Relaxed structures from a DFT study of the coincidence interface of Al-terminated θ-CuAl2(001) with Ta-terminated WC-type TaN(0001)

They can include metastable forms and reference structures, such as a clean host or a free molecule. Learned potentials proposed many of the starting structures, and made any amorphous part.

A periodic cell (Al62Cu31N45Ta60), relaxed in r2SCAN with the first 48 atoms held:
198
Lattice="6.0007 6.0007 0 -12.0015 6.0007 0 -0.606 -0.1212 23.9864" pbc="T T T"
Cu -5.901 4.81 0.956
Cu -2.119 8.592 0.954
Cu -1.66 2.664 1.134
Cu 0.031 4.351 1.138
Cu -10.863 5.702 1.057
Cu -9.004 7.556 1.052
Al -3.794 3.675 1.347
Al -8.391 5.079 1.316
Al -3.814 6.517 1.303
Al -0.982 6.486 1.328
Al 1.763 6.913 1.313
Al -7.09 9.76 1.275
Al -6.525 7.131 1.413
Al -4.448 9.22 1.415
Al 0.665 2.027 1.519
Al 2.387 4.179 1.514
Al 4.504 6.298 1.509
Al -0.2 8.895 2.434
N -9.244 5.205 21.403
N -12.043 5.995 21.449
N -4.458 6.418 21.439
N -7.236 7.208 21.43
N -10.034 8.004 21.448
N -5.248 9.198 21.431
N -0.849 2.811 21.502
N -3.647 3.6 21.452
N -6.449 4.395 21.472
N 1.171 4.793 21.493
N -1.64 5.608 21.451
N 3.167 6.791 21.494
N 0.359 7.603 21.478
N -2.434 8.411 21.473
N -8.046 10.007 21.459
Ta -4.007 1.992 22.926
Ta -2.058 4.021 22.935
Ta -4.83 4.807 22.889
Ta -7.667 5.622 22.874
Ta -0.032 5.969 22.922
Ta -10.415 6.375 22.857
Ta -2.847 6.792 22.888
Ta -8.406 8.381 22.893
Ta -3.663 9.628 22.876
Ta -6.42 10.367 22.897
Ta -1.217 1.165 22.973
Ta 0.796 3.179 22.971
Ta 2.786 5.175 23.022
Ta -5.641 7.603 22.953
Ta -0.816 8.777 23.012
Cu -2.801 1.981 3.045
Cu -8.18 8.411 3.022
Cu -5.719 10.861 3.03
Cu -5.24 5.289 3.135
Cu 0.63 5.492 3.092
Cu -2.542 8.005 3.186
Al -1.322 3.966 3.585
Al -9.623 6.3 3.657
Al -0.508 1.153 4.064
Al 1.5 3.188 4.079
Al -6.412 7.202 4.323
Al -7.676 10.361 4.309
Al -4.503 3.179 4.421
Al -7.664 4.333 4.365
Al -4.447 9.179 4.367
Al -3.212 5.961 4.451
Al 2.502 6.165 4.457
Al -0.46 7.249 4.525
Cu -8.553 8.077 5.338
Cu -2.418 2.235 5.401
Cu -5.43 11.262 5.379
Cu 0.441 5.136 5.476
Cu -5.483 5.211 5.502
Cu -2.501 8.18 5.589
Al -6.494 9.193 6.34
Al 2.511 4.138 6.531
Al -3.396 4.203 6.617
Al 4.51 6.188 6.564
Al -10.498 7.188 6.649
Al -4.572 7.294 6.644
Al -6.445 3.143 6.685
Al -0.388 3.114 6.683
Al -7.566 6.05 6.668
Al 1.456 7.2 6.726
Al -1.553 6.116 6.831
Al -3.461 10.191 6.834
Cu -2.422 2.177 7.798
Cu -8.386 8.136 7.758
Cu -5.549 11.159 7.836
Cu 0.548 5.144 7.915
Cu -5.415 5.166 7.878
Cu -2.444 8.179 8.043
Al 4.002 4.545 8.777
Al -5.852 8.811 8.809
Al -4.615 2.915 8.866
Al 1.573 3.069 9.031
Cu -2.776 4.825 8.952
Al -0.483 1.193 9.204
Al -9.697 6.26 9.246
Al -7.208 3.805 9.36
Al 2.126 6.363 9.418
Al -6.864 6.504 9.369
Al -0.785 6.735 9.428
Al -4.031 6.994 9.417
Cu -0.553 4.055 9.806
Cu -3.678 9.675 9.827
Cu -2.484 2.456 10.102
Cu -8.298 8.36 10.14
Cu -5.032 4.886 10.233
Cu -5.99 10.809 10.183
Al 1.111 4.817 11.837
Al -1.615 5.58 11.836
Al -0.891 2.845 11.941
Al -3.686 3.589 11.941
Al -9.319 5.204 11.905
Al 3.081 6.873 11.937
Al 0.293 7.568 11.889
Al -10.017 8.055 11.897
Al -2.448 8.394 11.865
Al -5.198 9.172 11.912
Al -7.99 10.106 11.86
Al -0.054 0.216 12.023
Al -6.567 4.408 11.988
Al -4.471 6.457 11.987
Al -7.244 7.189 11.99
Ta -1.256 1.217 14.228
Ta -4.069 2.004 14.208
Ta 0.767 3.201 14.187
Ta -2.05 4.013 14.2
Ta -4.849 4.805 14.228
Ta 2.764 5.208 14.17
Ta -7.648 5.607 14.197
Ta -0.042 5.992 14.198
Ta -10.42 6.411 14.203
Ta -2.832 6.798 14.19
Ta -5.643 7.613 14.199
Ta -8.432 8.419 14.224
Ta -0.849 8.796 14.204
Ta -3.633 9.603 14.218
Ta -6.427 10.415 14.213
N -0.851 2.82 15.675
N -3.657 3.611 15.675
N -6.455 4.41 15.675
N 1.158 4.807 15.66
N -9.251 5.215 15.673
N -1.647 5.616 15.672
N -12.047 6.021 15.67
N -4.447 6.416 15.673
N 3.142 6.812 15.674
N -7.247 7.216 15.671
N 0.342 7.608 15.676
N -10.046 8.023 15.672
N -2.447 8.405 15.671
N -5.248 9.218 15.671
N -8.046 10.025 15.669
Ta -1.245 1.21 17.12
Ta -4.046 2.004 17.118
Ta 0.757 3.21 17.113
Ta -2.045 4.006 17.115
Ta -4.844 4.804 17.113
Ta 2.756 5.209 17.113
Ta -7.643 5.607 17.107
Ta -0.042 6.004 17.114
Ta -10.445 6.412 17.107
Ta -2.842 6.804 17.11
Ta -5.642 7.607 17.107
Ta -8.442 8.411 17.109
Ta -0.843 8.803 17.116
Ta -3.643 9.607 17.106
Ta -6.444 10.413 17.108
N -0.844 2.808 18.577
N -3.644 3.603 18.57
N -6.445 4.402 18.565
N 1.158 4.807 18.576
N -9.245 5.208 18.551
N -1.642 5.605 18.569
N -12.05 6.012 18.562
N -4.444 6.407 18.561
N 3.156 6.806 18.578
N -7.243 7.209 18.555
N 0.356 7.604 18.575
N -10.048 8.015 18.561
N -2.44 8.405 18.564
N -5.245 9.208 18.555
N -8.048 10.014 18.564
Ta -1.241 1.204 20.039
Ta -4.041 1.998 20.031
Ta 0.759 3.204 20.037
Ta -2.039 4.001 20.026
Ta -4.841 4.8 20.014
Ta 2.76 5.203 20.04
Ta -7.639 5.6 19.999
Ta -0.037 6.002 20.029
Ta -10.443 6.406 19.997
Ta -2.838 6.803 20.013
Ta -5.64 7.603 20.007
Ta -8.441 8.406 20.008
Ta -0.838 8.801 20.036
Ta -3.637 9.601 20
Ta -6.442 10.404 20.009

A periodic cell (Al62Cu31N45Ta60), relaxed in r2SCAN with the first 48 atoms held:
198
Lattice="6.0007 6.0007 0 -12.0015 6.0007 0 -0.606 -0.1212 23.9864" pbc="T T T"
Cu -5.901 4.81 0.956
Cu -2.119 8.592 0.954
Cu -1.66 2.664 1.134
Cu 0.031 4.351 1.138
Cu -10.863 5.702 1.057
Cu -9.004 7.556 1.052
Al -3.794 3.675 1.347
Al -8.391 5.079 1.316
Al -3.814 6.517 1.303
Al -0.982 6.486 1.328
Al 1.763 6.913 1.313
Al -7.09 9.76 1.275
Al -6.525 7.131 1.413
Al -4.448 9.22 1.415
Al 0.665 2.027 1.519
Al 2.387 4.179 1.514
Al 4.504 6.298 1.509
Al -0.2 8.895 2.434
N -9.244 5.205 21.403
N -12.043 5.995 21.449
N -4.458 6.418 21.439
N -7.236 7.208 21.43
N -10.034 8.004 21.448
N -5.248 9.198 21.431
N -0.849 2.811 21.502
N -3.647 3.6 21.452
N -6.449 4.395 21.472
N 1.171 4.793 21.493
N -1.64 5.608 21.451
N 3.167 6.791 21.494
N 0.359 7.603 21.478
N -2.434 8.411 21.473
N -8.046 10.007 21.459
Ta -4.007 1.992 22.926
Ta -2.058 4.021 22.935
Ta -4.83 4.807 22.889
Ta -7.667 5.622 22.874
Ta -0.032 5.969 22.922
Ta -10.415 6.375 22.857
Ta -2.847 6.792 22.888
Ta -8.406 8.381 22.893
Ta -3.663 9.628 22.876
Ta -6.42 10.367 22.897
Ta -1.217 1.165 22.973
Ta 0.796 3.179 22.971
Ta 2.786 5.175 23.022
Ta -5.641 7.603 22.953
Ta -0.816 8.777 23.012
Cu -8.235 8.456 3.04
Cu -5.773 10.904 3.027
Cu -2.839 2.013 3.051
Cu 0.626 5.53 3.076
Cu -5.318 5.333 3.151
Cu -2.61 8.07 3.167
Al -1.353 4.014 3.56
Al -9.682 6.355 3.642
Al -0.551 1.194 4.08
Al 1.466 3.237 4.1
Al -4.552 3.229 4.448
Al -7.713 4.424 4.356
Al -3.257 5.996 4.418
Al -6.494 7.241 4.358
Al -4.539 9.199 4.353
Al -7.695 10.374 4.365
Al 2.474 6.2 4.48
Al -0.511 7.296 4.499
Cu -2.473 2.294 5.4
Cu 0.393 5.19 5.438
Cu -8.608 8.134 5.383
Cu -5.479 11.281 5.38
Cu -5.529 5.27 5.517
Cu -2.562 8.256 5.543
Al -6.549 9.228 6.442
Al -0.411 3.13 6.615
Al 2.427 4.207 6.617
Al 4.474 6.216 6.584
Al -6.513 3.24 6.691
Al -3.46 4.297 6.696
Al -10.555 7.209 6.67
Al 1.386 7.302 6.735
Al -4.615 7.353 6.655
Al -3.497 10.283 6.746
Al -7.59 6.135 6.759
Al -1.652 6.235 6.773
Cu -2.443 2.22 7.773
Cu 0.409 5.202 7.847
Cu -8.506 8.214 7.799
Cu -5.567 11.177 7.838
Cu -5.472 5.278 7.897
Cu -2.534 8.329 7.99
Al 4.076 4.515 8.806
Al -5.895 8.649 8.921
Al -4.478 3.143 8.953
Al -1.762 4.406 8.975
Al -0.521 7.376 8.979
Al -9.565 6.162 9.147
Al -0.388 1.203 9.159
Al 1.417 3.31 9.253
Al -7.356 4.111 9.26
Al 2.216 6.365 9.28
Cu -7.059 6.55 9.334
Al -3.77 6.759 9.308
Cu -3.72 9.545 9.88
Cu -2.438 2.29 10.096
Cu -5.176 5.034 10.246
Cu 0.047 5.44 10.226
Cu -8.397 8.398 10.168
Cu -5.873 10.803 10.17
Al -0.843 2.915 11.851
Al -3.686 3.565 11.854
Al -9.329 5.186 11.887
Al -1.689 5.601 11.928
Al -7.179 7.097 11.869
Al 0.335 7.493 11.857
Al -10.039 7.993 11.904
Al -2.46 8.411 11.892
Al -5.21 9.166 11.934
Al -7.923 10.102 11.862
Al -0.062 0.203 12.024
Al -6.574 4.347 11.982
Al 1.336 4.704 11.984
Al -4.413 6.479 11.961
Al 3.164 6.854 11.964
Ta -1.24 1.208 14.232
Ta -4.059 1.988 14.187
Ta 0.768 3.184 14.198
Ta -2.044 3.988 14.182
Ta -4.838 4.784 14.213
Ta 2.788 5.198 14.201
Ta -7.642 5.592 14.18
Ta -0.029 5.974 14.231
Ta -10.413 6.395 14.204
Ta -2.828 6.788 14.207
Ta -5.636 7.591 14.182
Ta -8.419 8.403 14.201
Ta -0.839 8.772 14.201
Ta -3.626 9.591 14.221
Ta -6.412 10.398 14.22
N -0.846 2.812 15.68
N -3.652 3.598 15.668
N -6.446 4.395 15.662
N 1.169 4.793 15.674
N -9.243 5.203 15.672
N -1.644 5.599 15.672
N -12.039 6.01 15.675
N -4.444 6.401 15.667
N 3.152 6.804 15.679
N -7.241 7.203 15.656
N 0.35 7.593 15.677
N -10.034 8.012 15.667
N -2.439 8.395 15.674
N -5.239 9.202 15.67
N -8.037 10.008 15.671
Ta -1.239 1.202 17.122
Ta -4.04 1.995 17.116
Ta 0.764 3.2 17.118
Ta -2.04 3.997 17.113
Ta -4.839 4.794 17.107
Ta 2.764 5.199 17.121
Ta -7.637 5.597 17.1
Ta -0.037 5.994 17.119
Ta -10.438 6.403 17.107
Ta -2.838 6.794 17.111
Ta -5.637 7.597 17.102
Ta -8.435 8.401 17.104
Ta -0.837 8.794 17.114
Ta -3.636 9.597 17.106
Ta -6.436 10.402 17.109
N -9.239 5.201 18.549
N -0.841 2.802 18.578
N -3.641 3.597 18.568
N -6.441 4.395 18.561
N 1.162 4.8 18.58
N -1.639 5.598 18.569
N -12.045 6.006 18.562
N -4.442 6.4 18.558
N 3.16 6.801 18.58
N -7.239 7.201 18.551
N 0.36 7.599 18.575
N -10.042 8.008 18.56
N -2.436 8.399 18.564
N -5.241 9.2 18.554
N -8.043 10.006 18.564
Ta -1.239 1.201 20.04
Ta -4.039 1.995 20.031
Ta 0.761 3.2 20.038
Ta -2.038 3.998 20.026
Ta -4.84 4.796 20.012
Ta 2.763 5.2 20.042
Ta -7.636 5.596 19.997
Ta -0.035 5.999 20.031
Ta -10.441 6.402 19.997
Ta -2.837 6.799 20.013
Ta -5.639 7.599 20.006
Ta -8.438 8.402 20.007
Ta -0.837 8.798 20.035
Ta -3.635 9.598 19.999
Ta -6.44 10.4 20.009

A periodic cell (Al62Cu31N45Ta60), relaxed in r2SCAN with the first 48 atoms held:
198
Lattice="6.0007 6.0007 0 -12.0015 6.0007 0 -0.606 -0.1212 23.9864" pbc="T T T"
Cu -5.901 4.81 0.956
Cu -2.119 8.592 0.954
Cu -1.66 2.664 1.134
Cu 0.031 4.351 1.138
Cu -10.863 5.702 1.057
Cu -9.004 7.556 1.052
Al -3.794 3.675 1.347
Al -8.391 5.079 1.316
Al -3.814 6.517 1.303
Al -0.982 6.486 1.328
Al 1.763 6.913 1.313
Al -7.09 9.76 1.275
Al -6.525 7.131 1.413
Al -4.448 9.22 1.415
Al 0.665 2.027 1.519
Al 2.387 4.179 1.514
Al 4.504 6.298 1.509
Al -0.2 8.895 2.434
N -9.244 5.205 21.403
N -12.043 5.995 21.449
N -4.458 6.418 21.439
N -7.236 7.208 21.43
N -10.034 8.004 21.448
N -5.248 9.198 21.431
N -0.849 2.811 21.502
N -3.647 3.6 21.452
N -6.449 4.395 21.472
N 1.171 4.793 21.493
N -1.64 5.608 21.451
N 3.167 6.791 21.494
N 0.359 7.603 21.478
N -2.434 8.411 21.473
N -8.046 10.007 21.459
Ta -4.007 1.992 22.926
Ta -2.058 4.021 22.935
Ta -4.83 4.807 22.889
Ta -7.667 5.622 22.874
Ta -0.032 5.969 22.922
Ta -10.415 6.375 22.857
Ta -2.847 6.792 22.888
Ta -8.406 8.381 22.893
Ta -3.663 9.628 22.876
Ta -6.42 10.367 22.897
Ta -1.217 1.165 22.973
Ta 0.796 3.179 22.971
Ta 2.786 5.175 23.022
Ta -5.641 7.603 22.953
Ta -0.816 8.777 23.012
Cu -2.83 1.992 3.047
Cu -8.185 8.407 3.041
Cu -5.762 10.855 3.017
Cu 0.66 5.501 3.071
Cu -5.238 5.255 3.16
Cu -2.587 7.967 3.154
Al -1.276 3.936 3.558
Al -9.649 6.287 3.648
Al -0.524 1.136 4.09
Al 1.515 3.182 4.097
Al -7.697 4.328 4.329
Al -4.522 9.114 4.328
Al 2.538 6.127 4.441
Al -6.453 7.161 4.362
Al -7.639 10.284 4.416
Al -4.55 3.136 4.492
Al -3.19 5.914 4.471
Al -0.511 7.218 4.481
Cu -2.444 2.237 5.393
Cu 0.446 5.127 5.422
Cu -8.575 8.066 5.374
Cu -5.453 11.195 5.354
Cu -5.504 5.165 5.528
Cu -2.537 8.187 5.546
Al -6.519 9.078 6.522
Al -0.388 3.085 6.576
Al 2.485 4.132 6.633
Al 4.468 6.13 6.586
Al -10.567 7.155 6.587
Al -4.531 7.192 6.647
Al -3.335 4.265 6.739
Al -7.594 6.039 6.694
Al 1.454 7.223 6.682
Al -0.523 9.117 6.674
Al -3.494 10.2 6.71
Al -1.538 6.234 6.89
Cu -2.411 2.131 7.766
Cu 0.511 5.118 7.839
Cu -8.548 8.083 7.79
Cu -5.578 11.136 7.765
Cu -5.463 5.118 7.883
Cu -2.614 8.252 8.083
Cu -0.154 7.517 8.628
Al -5.053 8.808 8.743
Al -7.757 10.262 8.849
Al -4.32 3.126 9.047
Al -0.326 1.151 9.067
Al -1.424 4.089 9.064
Al -9.542 6.112 9.09
Al -3.319 6.158 9.146
Al 1.481 3.281 9.231
Al 2.316 6.244 9.229
Al -6.695 6.819 9.208
Al -7.079 3.788 9.352
Cu -2.35 2.116 10.108
Cu -3.362 9.776 10.083
Cu -5.687 10.825 10.121
Cu 0.029 5.696 10.169
Cu -8.471 8.225 10.187
Cu -5.154 5.048 10.263
Al -3.641 3.556 11.832
Al 0.317 7.585 11.841
Al -7.94 10.038 11.826
Al -0.883 2.882 11.881
Al 1.252 4.744 11.946
Al -9.307 5.335 11.937
Al -1.682 5.608 11.908
Al -4.392 6.509 11.932
Al -7.151 7.15 11.923
Al -10.092 8.039 11.938
Al -2.419 8.421 11.944
Al -5.148 9.214 11.917
Al -0.083 0.168 12.006
Al -6.595 4.408 11.995
Al 3.107 6.801 11.972
Ta -1.25 1.214 14.229
Ta -4.062 2.003 14.183
Ta 0.753 3.204 14.198
Ta -2.05 4.009 14.176
Ta -4.834 4.804 14.21
Ta 2.777 5.198 14.19
Ta -7.637 5.619 14.197
Ta -0.034 5.997 14.23
Ta -10.429 6.416 14.214
Ta -2.829 6.807 14.212
Ta -5.627 7.617 14.189
Ta -8.427 8.417 14.211
Ta -0.835 8.797 14.206
Ta -3.624 9.618 14.234
Ta -6.42 10.409 14.212
N -0.854 2.822 15.676
N -3.652 3.61 15.664
N -6.444 4.412 15.667
N 1.161 4.807 15.671
N -9.245 5.223 15.679
N -1.646 5.613 15.672
N -12.047 6.019 15.677
N -4.443 6.416 15.668
N 3.146 6.811 15.673
N -7.239 7.22 15.665
N 0.35 7.607 15.679
N -10.045 8.027 15.672
N -2.439 8.412 15.677
N -5.239 9.219 15.673
N -8.042 10.018 15.672
Ta -1.244 1.21 17.12
Ta -4.042 2.004 17.114
Ta 0.758 3.21 17.118
Ta -2.043 4.006 17.112
Ta -4.839 4.805 17.107
Ta 2.759 5.208 17.118
Ta -7.637 5.61 17.106
Ta -0.039 6.004 17.118
Ta -10.442 6.414 17.111
Ta -2.838 6.806 17.113
Ta -5.638 7.609 17.105
Ta -8.439 8.412 17.107
Ta -0.837 8.806 17.117
Ta -3.637 9.61 17.11
Ta -6.44 10.412 17.11
N -0.844 2.808 18.577
N -3.642 3.603 18.567
N -6.441 4.403 18.563
N 1.16 4.807 18.579
N -9.241 5.21 18.552
N -1.64 5.605 18.57
N -12.049 6.012 18.563
N -4.442 6.407 18.56
N 3.158 6.807 18.579
N -7.24 7.21 18.554
N 0.359 7.606 18.575
N -10.045 8.015 18.562
N -2.436 8.407 18.565
N -5.242 9.209 18.556
N -8.046 10.013 18.565
Ta -1.241 1.204 20.04
Ta -4.04 1.999 20.031
Ta 0.759 3.204 20.038
Ta -2.039 4.001 20.026
Ta -4.84 4.8 20.013
Ta 2.761 5.203 20.041
Ta -7.637 5.601 19.999
Ta -0.036 6.002 20.031
Ta -10.442 6.406 19.998
Ta -2.837 6.803 20.014
Ta -5.639 7.603 20.007
Ta -8.439 8.406 20.008
Ta -0.837 8.801 20.036
Ta -3.636 9.602 20.001
Ta -6.441 10.404 20.01

A periodic cell (Al62Cu31N45Ta60), relaxed in r2SCAN with the first 48 atoms held:
198
Lattice="6.0007 6.0007 0 -12.0015 6.0007 0 -0.606 -0.1212 23.9864" pbc="T T T"
Cu -5.901 4.81 0.956
Cu -2.119 8.592 0.954
Cu -1.66 2.664 1.134
Cu 0.031 4.351 1.138
Cu -10.863 5.702 1.057
Cu -9.004 7.556 1.052
Al -3.794 3.675 1.347
Al -8.391 5.079 1.316
Al -3.814 6.517 1.303
Al -0.982 6.486 1.328
Al 1.763 6.913 1.313
Al -7.09 9.76 1.275
Al -6.525 7.131 1.413
Al -4.448 9.22 1.415
Al 0.665 2.027 1.519
Al 2.387 4.179 1.514
Al 4.504 6.298 1.509
Al -0.2 8.895 2.434
N -9.244 5.205 21.403
N -12.043 5.995 21.449
N -4.458 6.418 21.439
N -7.236 7.208 21.43
N -10.034 8.004 21.448
N -5.248 9.198 21.431
N -0.849 2.811 21.502
N -3.647 3.6 21.452
N -6.449 4.395 21.472
N 1.171 4.793 21.493
N -1.64 5.608 21.451
N 3.167 6.791 21.494
N 0.359 7.603 21.478
N -2.434 8.411 21.473
N -8.046 10.007 21.459
Ta -4.007 1.992 22.926
Ta -2.058 4.021 22.935
Ta -4.83 4.807 22.889
Ta -7.667 5.622 22.874
Ta -0.032 5.969 22.922
Ta -10.415 6.375 22.857
Ta -2.847 6.792 22.888
Ta -8.406 8.381 22.893
Ta -3.663 9.628 22.876
Ta -6.42 10.367 22.897
Ta -1.217 1.165 22.973
Ta 0.796 3.179 22.971
Ta 2.786 5.175 23.022
Ta -5.641 7.603 22.953
Ta -0.816 8.777 23.012
Cu -2.804 1.968 3.047
Cu -8.139 8.395 3.031
Cu -5.717 10.83 3.017
Cu -5.146 5.236 3.126
Cu 0.685 5.486 3.101
Cu -2.492 7.933 3.172
Al -1.242 3.916 3.542
Al -9.595 6.275 3.639
Al -0.473 1.122 4.069
Al 1.561 3.169 4.112
Al -7.604 4.303 4.334
Al -6.327 7.185 4.298
Al -4.411 9.127 4.324
Al -7.609 10.301 4.388
Al -4.473 3.149 4.491
Al -3.101 5.897 4.459
Al 2.56 6.146 4.485
Al -0.418 7.223 4.546
Cu -8.489 8.052 5.345
Cu -5.385 11.201 5.344
Cu -2.357 2.246 5.388
Cu 0.506 5.127 5.487
Cu -5.401 5.178 5.486
Cu -2.441 8.153 5.574
Al -6.44 9.093 6.477
Al -0.291 3.063 6.611
Al 2.584 4.127 6.61
Al -7.462 6.096 6.581
Al 4.547 6.141 6.577
Al -10.468 7.136 6.595
Al -4.466 7.2 6.614
Al -6.411 3.114 6.731
Al -3.192 4.305 6.723
Al -3.432 10.202 6.685
Al 1.5 7.189 6.781
Al -1.359 6.271 7.088
Cu -2.325 2.149 7.759
Cu -5.31 5.131 7.843
Cu -8.416 8.09 7.754
Cu -5.519 11.103 7.75
Cu 0.669 5.042 7.935
Cu -2.621 8.235 8.063
Cu -7.637 4.561 8.47
Al -5.04 8.764 8.764
Al -4.3 3.03 8.907
Al -7.68 10.252 8.865
Al 1.529 2.95 8.978
Al -0.408 1.001 9.119
Al -9.512 6.14 9.115
Al -1.259 4.109 9.165
Al -3.313 6.109 9.182
Al 2.443 6.184 9.269
Al -6.657 6.742 9.281
Al -0.872 8.629 9.765
Cu -0.116 6.221 9.959
Cu -2.347 2.171 10.103
Cu -3.24 9.695 10.106
Cu -5.54 10.813 10.121
Cu -5.222 4.832 10.205
Cu -8.435 8.233 10.167
Al -3.657 3.555 11.832
Al -8.011 10.04 11.823
Al -0.91 2.868 11.9
Al 1.098 4.875 11.871
Al -9.377 5.311 11.943
Al -1.686 5.628 11.874
Al -4.468 6.404 11.897
Al -7.21 7.146 11.939
Al -10.102 8.077 11.898
Al -5.163 9.159 11.901
Al -0.098 0.158 11.988
Al -6.676 4.391 11.984
Al 3.076 6.835 11.96
Al 0.302 7.611 11.983
Al -2.482 8.364 12.018
Ta -1.264 1.218 14.22
Ta -4.073 2.01 14.198
Ta 0.74 3.218 14.182
Ta -2.065 4.015 14.181
Ta -4.86 4.798 14.214
Ta 2.752 5.206 14.174
Ta -7.663 5.616 14.2
Ta -0.061 6.003 14.234
Ta -10.45 6.426 14.203
Ta -2.856 6.793 14.212
Ta -5.649 7.609 14.184
Ta -8.447 8.42 14.207
Ta -0.862 8.802 14.243
Ta -3.65 9.614 14.244
Ta -6.439 10.409 14.194
N -0.863 2.824 15.67
N -3.664 3.612 15.67
N -6.464 4.416 15.68
N 1.147 4.812 15.664
N -9.264 5.226 15.678
N -1.664 5.614 15.68
N -12.061 6.019 15.667
N -4.463 6.412 15.67
N 3.135 6.813 15.671
N -7.255 7.219 15.664
N 0.338 7.61 15.691
N -10.062 8.034 15.664
N -2.463 8.408 15.687
N -5.261 9.218 15.67
N -8.058 10.023 15.66
Ta -1.254 1.211 17.116
Ta -4.052 2.005 17.119
Ta 0.748 3.212 17.112
Ta -2.053 4.007 17.114
Ta -4.852 4.805 17.111
Ta 2.749 5.211 17.112
Ta -7.652 5.611 17.107
Ta -0.05 6.006 17.122
Ta -10.455 6.416 17.106
Ta -2.852 6.805 17.117
Ta -5.652 7.61 17.104
Ta -8.452 8.415 17.102
Ta -0.851 8.805 17.126
Ta -3.653 9.61 17.111
Ta -6.453 10.414 17.104
N -0.85 2.809 18.575
N -3.649 3.604 18.57
N -6.45 4.405 18.566
N 1.153 4.807 18.577
N -9.251 5.211 18.552
N -1.648 5.605 18.572
N -12.056 6.013 18.56
N -4.452 6.408 18.562
N 3.151 6.807 18.578
N -7.25 7.212 18.553
N 0.352 7.606 18.579
N -10.053 8.017 18.559
N -2.447 8.407 18.569
N -5.253 9.21 18.555
N -8.054 10.015 18.561
Ta -1.244 1.205 20.038
Ta -4.043 1.999 20.032
Ta 0.756 3.204 20.037
Ta -2.043 4.001 20.026
Ta -4.844 4.8 20.015
Ta 2.758 5.203 20.04
Ta -7.642 5.601 19.999
Ta -0.039 6.002 20.032
Ta -10.447 6.407 19.997
Ta -2.842 6.803 20.016
Ta -5.644 7.604 20.007
Ta -8.444 8.407 20.006
Ta -0.841 8.802 20.039
Ta -3.641 9.602 20.001
Ta -6.446 10.405 20.008
